Relaxed surfaces of LaTlO2 (P-3m1)

Miller indices refer to the conventional cell with roughly a = 3.9 Å, c = 12.2 Å. A slab's termination, or an adsorbate's site, needn't be the most stable one. Unless it was free, the lattice is the bulk crystal's, which may come from another functional.

A (0001) slab (2 La, 4 O and 2 Tl atoms), relaxed in r2SCAN:
8
Lattice="3.8642 0 0 -1.9321 3.3465 0 0 0 24.6527" pbc="T T F"
Tl 1.932 1.116 7.815
O 0 0 9.246
La 0 2.231 10.738
O 1.932 1.116 11.439
O 0 2.231 13.214
La 1.932 1.116 13.915
O 0 0 15.407
Tl 0 2.231 16.837

A (0001) slab (4 La, 8 O and 4 Tl atoms), relaxed in r2SCAN with the first 10 atoms held:
16
Lattice="3.8642 0 0 -1.9321 3.3465 0 0 0 36.8314" pbc="T T F"
O 1.932 1.116 11.438
O 0 2.231 13.215
La 1.932 1.116 13.916
O 0 0 15.409
Tl 0 2.231 16.833
Tl 1.932 1.116 19.999
O 0 0 21.423
La 0 2.231 22.915
O 1.932 1.116 23.617
O 0 2.231 25.393
Tl 1.932 1.116 7.814
O 0 0 9.247
La 0 2.231 10.737
La 1.932 1.116 26.094
O 0 0 27.585
Tl 0 2.231 29.018
